Relaxed surfaces of AlSbO4 (Cmmm)

Miller indices refer to the conventional cell with roughly a = 6.3 Å, b = 6.5 Å, c = 3.0 Å. A slab's termination, or an adsorbate's site, needn't be the most stable one. Unless it was free, the lattice is the bulk crystal's, which may come from another functional.

A (010) slab (5 Al, 20 O and 5 Sb atoms), relaxed in r2SCAN+rVV10:
30
Lattice="3.0446 0 0 0 6.3224 0 0 0 29.8964" pbc="T T F"
O 0 0 7.204
Sb 1.522 0 8.418
O 1.522 2.006 8.454
O 1.522 4.317 8.454
Al 0 3.161 8.667
O 0 0 9.8
O 0 3.161 10.492
Al 0 0 11.696
O 1.522 1.209 11.743
O 1.522 5.114 11.743
Sb 1.522 3.161 11.788
O 0 3.161 13.059
O 0 0 13.648
Sb 1.522 0 14.948
O 1.522 1.963 14.948
Al 0 3.161 14.948
O 1.522 4.359 14.948
O 0 0 16.249
O 0 3.161 16.837
Sb 1.522 3.161 18.109
Al 0 0 18.2
O 1.522 1.209 18.153
O 1.522 5.114 18.153
O 0 3.161 19.405
O 0 0 20.097
Al 0 3.161 21.229
O 1.522 2.006 21.442
O 1.522 4.317 21.442
Sb 1.522 0 21.478
O 0 0 22.692

A (010) slab (7 Al, 28 O and 7 Sb atoms), relaxed in r2SCAN+rVV10 with the first 8 atoms held:
42
Lattice="3.0446 0 0 0 6.3224 0 0 0 36.3895" pbc="T T F"
O 0 0 16.263
O 0 3.161 16.88
Al 0 0 18.195
O 1.522 1.19 18.195
Sb 1.522 3.161 18.195
O 1.522 5.132 18.195
O 0 3.161 19.51
O 0 0 20.126
O 0 0 7.23
Sb 1.522 0 8.444
O 1.522 2.005 8.484
O 1.522 4.317 8.484
Al 0 3.161 8.7
O 0 0 9.825
O 0 3.161 10.524
Al 0 0 11.718
O 1.522 1.209 11.77
Sb 1.522 3.161 11.821
O 1.522 5.114 11.77
O 0 3.161 13.093
O 0 0 13.667
Sb 1.522 0 14.963
O 1.522 1.962 14.978
Al 0 3.161 14.991
O 1.522 4.361 14.978
Sb 1.522 0 21.426
O 1.522 1.962 21.411
Al 0 3.161 21.399
O 1.522 4.361 21.411
O 0 0 22.722
O 0 3.161 23.296
O 1.522 1.209 24.619
Sb 1.522 3.161 24.568
O 1.522 5.114 24.619
Al 0 0 24.671
O 0 3.161 25.865
O 0 0 26.564
Al 0 3.161 27.69
Sb 1.522 0 27.946
O 1.522 2.005 27.905
O 1.522 4.317 27.905
O 0 0 29.159
